Relaxed surfaces of CsAs2Ru10Al4Ti4 (I4/mmm)

Miller indices refer to the conventional cell with roughly a = 4.3 Å, c = 38.2 Å. A slab's termination, or an adsorbate's site, needn't be the most stable one. Unless it was free, the lattice is the bulk crystal's, which may come from another functional.

A (001) slab (8 Al, 4 As, 2 Cs, 20 Ru and 8 Ti atoms), relaxed in r2SCAN:
42
Lattice="6.0627 0 0 0 6.0627 0 0 0 35.407" pbc="T T F"
Cs 0 0 8.561
As 3.031 0 10.56
As 0 3.031 10.561
Ru 1.538 1.537 11.687
Ru 4.525 1.537 11.687
Ru 1.538 4.525 11.687
Ru 4.525 4.525 11.687
Al 0 0 13.081
Al 3.031 3.031 13.139
Ti 3.031 0 13.311
Ti 0 3.031 13.311
Ru 1.511 1.511 14.691
Ru 4.552 1.511 14.691
Ru 1.511 4.551 14.691
Ru 4.552 4.551 14.691
Ti 0 0 16.199
Al 3.031 0 16.227
Al 0 3.031 16.229
Ti 3.031 3.031 16.194
Ru 1.517 1.516 17.703
Ru 4.546 1.516 17.703
Ru 1.517 4.547 17.703
Ru 4.546 4.547 17.703
Al 0 0 19.178
Ti 3.031 0 19.213
Ti 0 3.031 19.208
Al 3.031 3.031 19.18
Ru 1.511 1.52 20.716
Ru 4.552 1.52 20.716
Ru 1.511 4.543 20.716
Ru 4.552 4.543 20.716
Ti 0 0 22.096
Ti 3.031 3.031 22.096
Al 3.031 0 22.268
Al 0 3.031 22.326
Ru 1.538 1.494 23.72
Ru 4.525 1.494 23.72
Ru 1.538 4.569 23.72
Ru 4.525 4.569 23.72
As 0 0 24.846
As 3.031 3.031 24.847
Cs 0 3.031 26.846

A (103) slab (12 Al, 6 As, 3 Cs, 30 Ru and 12 Ti atoms), relaxed in r2SCAN:
63
Lattice="4.287 0 0 -2.1435 20.0842 0 0 0 30.3847" pbc="T T F"
Ru 2.143 3.635 8.316
Al 0 4.896 8.672
Ru 2.143 6.291 9.221
As 2.143 1.694 9.712
Ti 0 7.697 9.781
Ru 0 2.774 10.132
Ru 2.143 9.172 10.225
Al 0 10.527 10.635
Ti 2.143 4.259 10.691
Cs 2.143 18.757 10.929
Ru 0 5.59 11.187
Ru 2.143 11.859 11.203
Al 2.143 7.018 11.691
Ti 0 13.206 11.666
Ru 2.143 1.985 12.139
Ru 0 8.397 12.177
Ru 2.143 14.631 12.298
As 0 15.731 12.317
Al 0 3.324 12.633
Ti 2.143 9.816 12.69
Ru 2.143 4.829 13.175
Ru 0 11.221 13.202
Ti 0 6.244 13.684
As 2.143 0.18 13.789
Al 2.143 12.659 13.778
Ru 0 1.255 14.129
Ru 2.143 7.669 14.186
Ru 0 14.037 14.161
Ti 2.143 2.773 14.692
Al 0 9.048 14.71
Ru 0 4.095 15.168
Ru 2.143 10.499 15.216
Cs 2.143 17.339 15.192
Al 2.143 5.546 15.674
Ti 0 11.82 15.693
Ru 2.143 0.557 16.224
Ru 0 6.925 16.199
Ru 2.143 13.339 16.256
Al 0 1.935 16.607
As 0 14.414 16.596
Ti 2.143 8.35 16.7
Ru 2.143 3.373 17.183
Ru 0 9.765 17.21
Ti 0 4.778 17.695
Al 2.143 11.269 17.751
As 0 18.947 18.067
Ru 2.143 20.047 18.087
Ru 2.143 6.197 18.208
Ru 0 12.609 18.246
Ti 2.143 1.388 18.719
Al 0 7.575 18.694
Ru 0 2.735 19.182
Ru 2.143 9.004 19.198
Cs 2.143 15.921 19.455
Ti 0 10.334 19.693
Al 2.143 4.067 19.75
Ru 0 5.422 20.16
Ru 2.143 11.82 20.253
Ti 2.143 6.897 20.604
As 0 12.9 20.673
Ru 0 8.302 21.163
Al 2.143 9.698 21.713
Ru 0 10.959 22.069

A (101) slab (12 Al, 6 As, 3 Cs, 30 Ru and 12 Ti atoms), relaxed in r2SCAN:
63
Lattice="4.287 0 0 -2.1435 19.1473 0 0 0 28.6289" pbc="T T F"
As 2.143 2.362 8.029
Ru 0 3.357 8.485
Ti 2.143 4.914 8.543
Ru 0 6.32 8.723
Al 2.143 7.766 8.8
Ru 0 9.156 9.036
Ti 2.143 10.678 9.289
Ru 0 12.188 9.406
Al 2.143 13.685 9.524
Cs 2.143 18.73 9.671
Ru 0 14.978 9.785
Ru 2.143 3.047 10.41
Al 0 4.455 10.679
Ru 2.143 5.997 10.797
Ti 0 7.481 10.962
Ru 2.143 8.981 11.127
Al 0 10.432 11.301
Ru 2.143 11.938 11.479
Ti 0 13.348 11.628
Ru 2.143 14.938 11.776
As 0 16.094 11.898
As 2.143 1.613 12.403
Ru 0 2.727 12.586
Ti 2.143 4.339 12.76
Ru 0 5.736 12.922
Al 2.143 7.262 13.109
Ru 0 8.732 13.249
Ti 2.143 10.232 13.429
Ru 0 11.729 13.596
Al 2.143 13.32 13.779
Ru 0 14.735 13.935
Cs 2.143 18.187 14.314
Ru 2.143 2.493 14.694
Al 0 3.908 14.849
Ru 2.143 5.498 15.033
Ti 0 6.995 15.2
Ru 2.143 8.496 15.38
Al 0 9.966 15.519
Ru 2.143 11.492 15.707
Ti 0 12.889 15.869
Ru 2.143 14.5 16.043
As 0 15.615 16.226
As 2.143 1.134 16.731
Ru 0 2.29 16.853
Ti 2.143 3.88 17.001
Ru 0 5.29 17.15
Al 2.143 6.795 17.328
Ru 0 8.247 17.502
Ti 2.143 9.746 17.667
Ru 0 11.23 17.832
Al 2.143 12.772 17.95
Ru 0 14.181 18.219
Ru 2.143 2.25 18.844
Cs 2.143 17.645 18.958
Al 0 3.542 19.105
Ru 2.143 5.04 19.223
Ti 0 6.549 19.34
Ru 2.143 8.071 19.593
Al 0 9.461 19.828
Ru 2.143 10.908 19.906
Ti 0 12.313 20.086
Ru 2.143 13.871 20.143
As 0 14.865 20.6

A (102) slab (20 Al, 10 As, 5 Cs, 50 Ru and 20 Ti atoms), relaxed in r2SCAN:
105
Lattice="4.287 0 0 0 39.0079 0 0 0 27.8834" pbc="T T F"
As 0 21.2 8.099
Ru 2.143 2.781 8.392
Al 0 4.077 8.617
Ru 2.143 22.131 8.672
Ti 0 23.673 8.917
Ru 2.143 5.526 9.013
Ru 2.143 25.056 9.275
Ti 0 6.982 9.419
Cs 2.143 18.248 9.532
Al 0 26.484 9.532
Ru 2.143 8.505 9.706
As 2.143 1.002 9.986
Al 0 9.906 9.971
Ru 2.143 27.839 9.951
Ru 0 2.122 10.29
Ru 2.143 11.294 10.402
Ti 0 29.326 10.399
Ru 0 21.598 10.548
Ti 2.143 3.659 10.684
Ti 0 12.691 10.731
Ru 2.143 30.809 10.712
Ru 0 5.04 11.044
Al 2.143 22.969 10.977
Al 0 32.28 11.024
As 0 15.269 11.141
Ru 2.143 14.174 11.226
Ru 0 24.476 11.289
Al 2.143 6.516 11.388
Ru 2.143 33.533 11.448
Cs 0 37.092 11.499
Ti 2.143 25.935 11.628
Ru 0 7.938 11.725
Ru 0 27.397 11.999
Ti 2.143 9.409 12.07
Ru 2.143 1.55 12.366
As 0 19.918 12.352
Al 2.143 28.814 12.358
Ru 0 10.859 12.452
Ru 2.143 21.012 12.63
Al 0 2.924 12.707
Ru 0 30.284 12.732
Al 2.143 12.343 12.875
Ti 0 22.581 13.02
Ru 2.143 4.509 13.095
Ru 0 13.755 13.137
Ti 2.143 31.675 13.059
Ti 0 5.963 13.449
Ru 2.143 23.961 13.362
Ru 0 33.235 13.414
Al 0 25.437 13.726
As 2.143 34.372 13.691
Ru 2.143 7.428 13.807
Cs 2.143 17.148 13.942
Ru 2.143 26.869 14.077
Al 0 8.859 14.158
As 2.143 38.932 14.192
Ti 0 28.333 14.435
Ru 0 1.061 14.469
Ru 2.143 10.336 14.521
Ru 0 20.541 14.746
Ti 2.143 2.622 14.825
Ru 2.143 29.788 14.789
Ti 0 11.716 14.863
Al 2.143 21.953 15.008
Ru 0 4.012 15.151
Al 0 31.373 15.176
Ru 2.143 13.284 15.253
Ru 0 23.437 15.431
Al 2.143 5.482 15.526
As 0 14.379 15.532
Ru 2.143 32.746 15.517
Ti 2.143 24.887 15.814
Ru 0 6.899 15.885
Ru 0 26.358 16.159
Ti 2.143 8.362 16.256
Ru 2.143 0.764 16.436
Cs 0 36.212 16.385
Al 2.143 27.78 16.495
Ru 0 9.82 16.594
As 0 19.027 16.742
Ru 2.143 20.122 16.657
Ru 0 29.256 16.84
Al 0 2.017 16.86
Al 2.143 11.328 16.906
Ru 2.143 3.488 17.172
Ti 0 21.605 17.152
Ti 2.143 30.637 17.2
Ru 0 12.699 17.335
Ti 0 4.971 17.484
Ru 2.143 23.002 17.482
Ru 0 32.175 17.593
Ru 2.143 6.457 17.932
Al 0 24.39 17.912
As 2.143 33.295 17.898
Ru 2.143 25.791 18.177
Al 0 7.812 18.351
Cs 2.143 16.048 18.352
Ti 0 27.314 18.465
Ru 2.143 9.24 18.609
Ru 2.143 28.771 18.871
Ti 0 10.624 18.966
Ru 2.143 12.166 19.212
Al 0 30.219 19.266
Ru 2.143 31.515 19.492
As 0 13.096 19.785

A (105) slab (12 Al, 6 As, 3 Cs, 30 Ru and 12 Ti atoms), relaxed in r2SCAN with the first 38 atoms held:
63
Lattice="4.287 0 0 -2.1435 21.8378 0 0 0 31.6216" pbc="T T F"
Al 0 2.181 12.622
Ru 2.143 10.913 12.62
Ru 0 7.237 13.009
As 0 20.749 13.24
Ti 0 12.116 13.298
Ru 2.143 3.561 13.399
Ti 2.143 8.55 13.749
Ru 2.143 21.73 13.793
Cs 2.143 17.63 13.943
Ti 0 4.872 14.137
Ru 2.143 13.529 14.094
Ru 0 9.861 14.487
Ti 2.143 1.306 14.589
As 0 14.511 14.646
Ru 2.143 6.185 14.877
Ru 0 2.509 15.267
Al 2.143 11.241 15.265
Al 0 7.47 15.601
Ru 0 20.678 15.66
Al 2.143 3.848 16.021
Ru 0 12.477 15.961
Al 0 0.077 16.357
Ru 2.143 8.809 16.355
Ru 0 5.133 16.745
Ti 0 10.012 17.033
As 0 18.645 16.975
Ru 2.143 1.457 17.134
Ti 2.143 6.446 17.484
Ru 2.143 19.626 17.528
Cs 2.143 15.526 17.678
Ru 2.143 11.425 17.829
Ti 0 2.768 17.873
Ru 0 7.757 18.222
Ti 0 21.04 18.324
As 0 12.407 18.382
Ru 2.143 4.081 18.612
Ru 0 0.405 19.002
Al 2.143 9.137 19
Ru 2.143 3.24 8.407
Al 0 4.431 8.962
As 2.143 1.092 9.452
Ru 2.143 5.694 9.754
Ru 0 2.093 10.042
Cs 2.143 20.17 10.174
Ti 0 6.981 10.538
Ti 2.143 3.442 10.859
Ru 2.143 8.363 11.238
Ru 0 4.659 11.571
Ru 2.143 0.958 11.906
Al 0 9.641 11.853
Al 2.143 5.976 12.307
Al 0 5.347 19.317
Ru 0 10.37 19.697
Al 2.143 1.686 19.763
Ru 2.143 6.665 20.054
Ru 0 2.964 20.393
Ti 0 7.891 20.763
Ti 2.143 4.351 21.085
Ru 2.143 9.256 21.546
Ru 0 5.64 21.874
As 0 10.246 22.135
Al 2.143 6.93 22.641
Ru 0 8.108 23.209

A (100) slab (20 Al, 10 As, 5 Cs, 50 Ru and 20 Ti atoms), relaxed in r2SCAN:
105
Lattice="4.287 0 0 0 38.0539 0 0 0 24.954" pbc="T T F"
Cs 0 0 7.999
As 0 16.338 8.026
As 0 21.716 8.026
Al 0 4.904 8.212
Ru 2.143 9.467 8.24
Al 0 10.879 8.156
Ru 2.143 12.327 8.25
Ti 0 13.748 8.237
Ti 0 24.306 8.237
Ru 2.143 25.727 8.25
Al 0 27.175 8.156
Ru 2.143 28.587 8.24
Al 0 33.15 8.212
Ru 2.143 3.584 8.329
Ru 2.143 6.407 8.266
Ti 0 7.918 8.317
Ti 0 30.136 8.317
Ru 2.143 31.647 8.266
Ru 2.143 34.47 8.329
Ru 2.143 15.3 8.361
Ru 2.143 22.753 8.361
Cs 2.143 19.027 9.925
As 2.143 2.244 10.308
Ru 0 3.416 10.31
Ti 2.143 5.008 10.339
Al 2.143 7.944 10.344
Ru 0 9.405 10.333
Ti 2.143 10.913 10.324
Ru 0 12.411 10.345
Ru 0 15.388 10.314
Ru 0 22.666 10.314
Ru 0 25.643 10.345
Ti 2.143 27.141 10.324
Ru 0 28.649 10.333
Al 2.143 30.11 10.344
Ti 2.143 33.046 10.339
Ru 0 34.638 10.31
As 2.143 35.81 10.308
Ru 0 6.431 10.356
Al 2.143 13.955 10.406
Al 2.143 24.099 10.406
Ru 0 31.623 10.356
Cs 0 0 12.477
Ru 2.143 3.382 12.477
Al 0 4.787 12.477
Ru 2.143 6.412 12.477
Ti 0 7.91 12.477
Ru 2.143 9.416 12.477
Al 0 10.89 12.477
Ru 2.143 12.413 12.477
Ti 0 13.841 12.477
Ru 2.143 15.461 12.477
As 0 16.59 12.477
As 0 21.464 12.477
Ru 2.143 22.593 12.477
Ti 0 24.213 12.477
Ru 2.143 25.641 12.477
Al 0 27.164 12.477
Ru 2.143 28.638 12.477
Ti 0 30.144 12.477
Ru 2.143 31.642 12.477
Al 0 33.267 12.477
Ru 2.143 34.672 12.477
Al 2.143 13.955 14.548
Al 2.143 24.099 14.548
As 2.143 2.244 14.646
Ru 0 3.416 14.644
Ti 2.143 5.008 14.615
Ru 0 6.431 14.598
Al 2.143 7.944 14.61
Ru 0 9.405 14.621
Ti 2.143 10.913 14.63
Ru 0 12.411 14.609
Ru 0 15.388 14.64
Ru 0 22.666 14.64
Ru 0 25.643 14.609
Ti 2.143 27.141 14.63
Ru 0 28.649 14.621
Al 2.143 30.11 14.61
Ru 0 31.623 14.598
Ti 2.143 33.046 14.615
Ru 0 34.638 14.644
As 2.143 35.81 14.646
Cs 2.143 19.027 15.029
Ru 2.143 3.584 16.625
Ti 0 7.918 16.637
Ru 2.143 15.3 16.593
Ru 2.143 22.753 16.593
Ti 0 30.136 16.637
Ru 2.143 34.47 16.625
Al 0 4.904 16.741
Ru 2.143 6.407 16.687
Ru 2.143 9.467 16.714
Ru 2.143 12.327 16.704
Ti 0 13.748 16.717
Ti 0 24.306 16.717
Ru 2.143 25.727 16.704
Ru 2.143 28.587 16.714
Ru 2.143 31.647 16.687
Al 0 33.15 16.741
Al 0 10.879 16.798
Al 0 27.175 16.798
As 0 16.338 16.927
As 0 21.716 16.927
Cs 0 0 16.955

A (112) slab (16 Al, 8 As, 4 Cs, 40 Ru and 16 Ti atoms), relaxed in r2SCAN with the first 31 atoms held:
84
Lattice="6.0627 0 0 0 19.2669 0 0 0 28.041" pbc="T T F"
Ru 1.516 9.157 12.13
Ru 4.547 9.157 12.13
Cs 3.031 18.79 12.13
As 0 1.866 12.503
Ru 1.516 12.13 12.604
Ru 4.547 12.13 12.604
Al 3.031 4.38 12.904
Ti 0 4.58 12.936
Ru 1.516 15.096 13.076
Ru 4.547 15.096 13.076
Ti 3.031 7.43 13.39
Al 0 7.462 13.395
Ti 0 10.406 13.864
Al 3.031 10.374 13.859
Ru 1.516 2.74 14.177
Ru 4.547 2.74 14.177
Ti 3.031 13.256 14.318
Al 0 13.456 14.35
Ru 1.516 5.706 14.65
Ru 4.547 5.706 14.65
As 3.031 15.97 14.75
Ru 1.516 8.68 15.124
Ru 4.547 8.68 15.124
Cs 0 18.313 15.124
As 3.031 1.389 15.497
Ru 1.516 11.653 15.597
Ru 4.547 11.653 15.597
Al 0 3.903 15.897
Ti 3.031 4.103 15.929
Ru 1.516 14.619 16.07
Ru 4.547 14.619 16.07
Ru 1.27 4.048 8.407
Ru 4.793 4.048 8.407
Ti 3.031 14.037 8.594
Al 0 14.241 8.558
Cs 0 0.027 8.701
Ru 1.266 6.599 8.73
Ru 4.797 6.599 8.73
As 3.031 16.823 8.839
As 3.031 2.505 9.266
Ru 1.544 9.676 9.256
Ru 4.519 9.676 9.256
Ru 1.469 12.525 9.617
Ru 4.594 12.525 9.617
Ti 3.031 5.119 9.911
Ru 1.517 15.527 10.071
Ru 4.546 15.527 10.071
Al 0 4.97 10.224
Al 3.031 7.938 10.317
Ti 0 8.026 10.416
Al 0 10.821 10.913
Ti 3.031 10.821 10.859
Ru 1.536 3.23 11.159
Ru 4.526 3.23 11.159
Ti 0 13.694 11.384
Al 3.031 13.875 11.382
Ru 1.541 6.228 11.691
Ru 4.522 6.228 11.691
As 0 16.487 11.76
Ti 0 6.97 16.332
Al 3.031 7.001 16.355
Al 0 9.923 16.835
Ti 3.031 9.95 16.835
Al 3.031 12.926 17.126
Ru 1.516 2.291 17.239
Ru 4.547 2.291 17.239
Ti 0 12.818 17.309
Ru 1.507 5.245 17.723
Ru 4.556 5.245 17.723
As 0 15.371 17.933
Ru 1.524 8.208 18.188
Ru 4.539 8.208 18.188
As 0 0.91 18.431
Cs 3.031 17.801 18.549
Ru 1.573 11.222 18.598
Ru 4.49 11.222 18.598
Al 3.031 3.509 18.759
Ti 0 3.605 18.801
Ru 1.659 13.824 18.878
Ru 4.404 13.824 18.878
Ti 3.031 6.546 19.256
Al 0 6.581 19.289
Al 3.031 9.549 19.73
Ti 0 9.683 19.655

A (114) slab (16 Al, 8 As, 4 Cs, 40 Ru and 16 Ti atoms), relaxed in r2SCAN with the first 31 atoms held:
84
Lattice="6.0627 0 0 3.0314 19.9695 0 0 0 27.3198" pbc="T T F"
As 3.031 14.948 11.913
Ru 4.547 10.553 12.103
Ru 7.578 10.553 12.103
Al 3.031 5.819 12.185
Ti 6.063 5.788 12.175
Ru 1.516 1.033 12.251
Ru 4.547 1.033 12.251
Cs 6.063 17.209 12.633
Ru 4.547 13.415 13.015
Ru 7.578 13.415 13.015
Al 6.063 8.629 13.081
Ti 3.031 8.66 13.09
Ru 1.516 3.895 13.163
Ru 4.547 3.895 13.163
As 3.031 19.469 13.353
Ti 6.063 11.409 13.967
Al 3.031 11.603 14.028
Al 3.031 1.925 14.126
Ru 1.516 6.764 14.077
Ru 4.547 6.764 14.077
Ti 6.063 2.118 14.188
As 6.063 14.028 14.801
Ru 1.516 9.633 14.991
Ru 4.547 9.633 14.991
Ru 1.516 0.113 15.139
Ru 4.547 0.113 15.139
Ti 3.031 4.867 15.064
Al 6.063 4.899 15.074
Cs 3.031 16.288 15.521
Ru 4.547 12.494 15.903
Ru 7.578 12.494 15.903
Ti 6.063 13.026 8.411
Al 3.031 13.221 8.398
Al 3.031 3.716 8.493
Ti 6.063 3.801 8.549
Ru 1.5 8.694 8.471
Ru 4.563 8.694 8.471
As 6.063 15.752 9.096
Ru 4.497 11.375 9.211
Ru 7.629 11.375 9.211
Cs 3.031 18.141 9.249
Ti 3.031 6.849 9.279
Al 6.063 6.775 9.288
Ru 1.465 2.064 9.48
Ru 4.598 2.064 9.48
Ru 4.543 14.27 10.085
Ru 7.582 14.27 10.085
Ru 1.512 4.884 10.21
Ru 4.55 4.884 10.21
Ti 6.063 9.529 10.239
Al 3.031 9.509 10.281
As 3.031 0.382 10.431
Ti 3.031 12.279 11.128
Ru 1.521 7.671 11.194
Ru 4.542 7.671 11.194
Al 6.063 12.463 11.151
Al 6.063 2.923 11.325
Ti 3.031 3.022 11.263
Ru 1.506 3.019 16.047
Ru 4.557 3.019 16.047
Al 3.031 7.712 15.968
Ti 6.063 7.716 15.967
As 6.063 18.571 16.42
Al 6.063 10.657 16.684
Ti 3.031 10.504 16.849
Al 6.063 1.078 16.9
Ti 3.031 1.27 16.981
Ru 1.53 5.83 17.053
Ru 4.533 5.83 17.053
Ru 1.433 8.767 17.895
Ru 4.63 8.767 17.895
As 3.031 12.944 17.855
Ti 6.063 3.813 17.975
Al 3.031 3.981 17.992
Ru 4.473 19.399 18.045
Ru 7.652 19.399 18.045
Ru 4.699 11.272 18.563
Ru 7.427 11.272 18.563
Ru 1.569 1.969 18.746
Ru 4.494 1.969 18.746
Al 6.063 6.875 18.739
Ti 3.031 7.032 18.685
Cs 6.063 15.407 18.827
As 3.031 17.827 18.956

A (112) slab (16 Al, 8 As, 4 Cs, 40 Ru and 16 Ti atoms), relaxed in r2SCAN:
84
Lattice="6.0627 0 0 0 19.2669 0 0 0 27.8904" pbc="T T F"
Ti 3.031 10.587 8.35
Al 0 10.663 8.271
Ru 1.729 3.624 8.739
Ru 4.334 3.624 8.739
Ti 0 13.669 8.778
Al 3.031 13.766 8.822
Cs 3.031 18.851 8.999
Ru 1.799 6.228 9.108
Ru 4.264 6.228 9.108
As 0 16.382 9.131
Ru 1.499 9.033 9.414
Ru 4.563 9.033 9.414
As 0 2.046 9.582
Ru 1.511 12.056 9.834
Ru 4.551 12.056 9.834
Ti 0 4.626 10.234
Ru 1.525 15.035 10.326
Ru 4.538 15.035 10.326
Al 3.031 4.47 10.565
Al 0 7.393 10.739
Ti 3.031 7.435 10.884
Ti 0 10.324 11.153
Al 3.031 10.324 11.169
Ru 1.491 2.745 11.498
Ru 4.572 2.745 11.498
Ti 3.031 13.229 11.694
Al 0 13.405 11.651
As 3.031 16.034 12.025
Ru 1.493 5.71 12.07
Ru 4.569 5.71 12.07
Cs 0 18.352 12.35
Ru 1.508 8.665 12.457
Ru 4.555 8.665 12.457
As 3.031 1.38 12.809
Ru 1.512 11.64 12.869
Ru 4.551 11.64 12.869
Al 0 3.874 13.259
Ti 3.031 4.046 13.325
Ru 1.511 14.633 13.335
Ru 4.551 14.633 13.335
Ti 0 6.947 13.751
Al 3.031 6.97 13.762
Al 0 9.912 14.128
Ti 3.031 9.935 14.139
Ru 1.52 2.249 14.555
Ru 4.543 2.249 14.555
Ti 0 12.837 14.565
Al 3.031 13.009 14.631
Ru 1.519 5.242 15.022
Ru 4.543 5.242 15.022
As 0 15.503 15.081
Ru 1.523 8.217 15.433
Ru 4.539 8.217 15.433
Cs 3.031 17.797 15.54
Ru 1.538 11.172 15.821
Ru 4.525 11.172 15.821
As 0 0.848 15.865
Al 3.031 3.478 16.24
Ti 0 3.653 16.196
Ru 1.54 14.137 16.393
Ru 4.522 14.137 16.393
Al 0 6.558 16.721
Ti 3.031 6.558 16.737
Ti 0 9.448 17.007
Al 3.031 9.489 17.152
Al 0 12.412 17.325
Ru 1.506 1.847 17.564
Ru 4.556 1.847 17.564
Ti 3.031 12.256 17.657
Ru 1.52 4.826 18.057
Ru 4.543 4.826 18.057
As 3.031 14.836 18.309
Ru 1.532 7.85 18.476
Ru 4.531 7.85 18.476
As 3.031 0.5 18.759
Ru 1.233 10.654 18.782
Ru 4.83 10.654 18.782
Cs 0 17.298 18.892
Al 0 3.116 19.068
Ti 3.031 3.213 19.112
Ru 1.303 13.258 19.151
Ru 4.76 13.258 19.151
Ti 0 6.295 19.541
Al 3.031 6.22 19.62

A (114) slab (16 Al, 8 As, 4 Cs, 40 Ru and 16 Ti atoms), relaxed in r2SCAN:
84
Lattice="6.0627 0 0 3.0314 19.9695 0 0 0 27.9331" pbc="T T F"
Al 6.074 4.904 8.235
Ti 3.023 4.979 8.299
Ru 4.51 9.853 8.496
As 3.054 16.398 8.921
Cs 6.074 18.888 9.048
Ru 4.502 3.209 9.147
Ru 1.563 3.196 9.15
Al 3.03 7.926 9.232
Ti 5.967 7.96 9.265
Ru 4.656 12.618 9.5
Ru 7.493 12.672 9.487
As 6.058 1.449 10.004
Ru 1.524 5.995 9.997
Ru 4.552 5.985 10.021
Ti 3.03 10.68 10.221
Ru 4.458 15.038 10.219
Ru 7.713 15.073 10.221
Al 6.089 10.616 10.257
Al 3.027 3.95 11.034
Ti 6.067 4.055 10.966
Ru 4.538 8.745 11.15
Ru 1.506 8.756 11.109
Ti 6.082 13.241 11.34
Al 3.026 13.419 11.42
As 6.073 15.873 11.849
Ru 1.519 1.986 11.856
Ru 4.541 1.99 11.853
Ti 3.032 6.806 12.018
Al 6.072 6.818 12.026
Ru 4.534 11.505 12.22
Ru 7.58 11.507 12.235
Cs 3.035 18.128 12.387
As 3.027 0.414 12.928
Ru 1.512 4.858 12.901
Ru 4.557 4.86 12.895
Al 3.02 9.583 13.114
Ti 6.053 9.606 13.117
Ru 4.557 14.369 13.174
Ru 7.567 14.372 13.195
Al 6.062 2.833 13.724
Ti 3.033 3 13.81
Ru 1.512 7.685 13.968
Ru 4.551 7.683 13.965
Ti 3.03 12.368 14.123
Al 6.064 12.535 14.209
Ru 4.558 0.996 14.738
Ru 1.506 0.999 14.759
Al 3.043 5.785 14.819
Ti 6.072 5.762 14.816
Ru 4.55 10.51 15.032
Ru 7.568 10.508 15.038
As 3.036 14.954 15.005
Cs 6.059 17.21 15.546
Ru 1.529 3.863 15.713
Ru 4.546 3.861 15.698
Ti 3.03 8.562 15.915
Al 6.053 8.55 15.907
Ru 4.544 13.382 16.077
Ru 7.584 13.378 16.081
As 3.021 19.464 16.084
Al 3.036 1.949 16.513
Ti 6.043 2.127 16.593
Ru 1.525 6.623 16.783
Ru 4.557 6.612 16.825
Al 3.036 11.417 16.9
Ti 6.059 11.313 16.967
Ru 1.605 0.33 17.714
Ru 4.413 0.295 17.712
Ti 3.032 4.688 17.712
Al 6.036 4.752 17.676
Ru 1.511 9.383 17.912
Ru 4.538 9.373 17.936
As 6.067 13.919 17.929
Ru 4.633 2.696 18.446
Ru 1.407 2.75 18.434
Al 3.032 7.442 18.701
Ti 6.159 7.408 18.668
Ru 4.5 12.172 18.783
Ru 7.623 12.159 18.786
Cs 3.02 16.45 18.885
As 6.04 18.94 19.012
Ru 1.553 5.515 19.437
Ti 3.04 10.389 19.634
Al 6.051 10.464 19.698
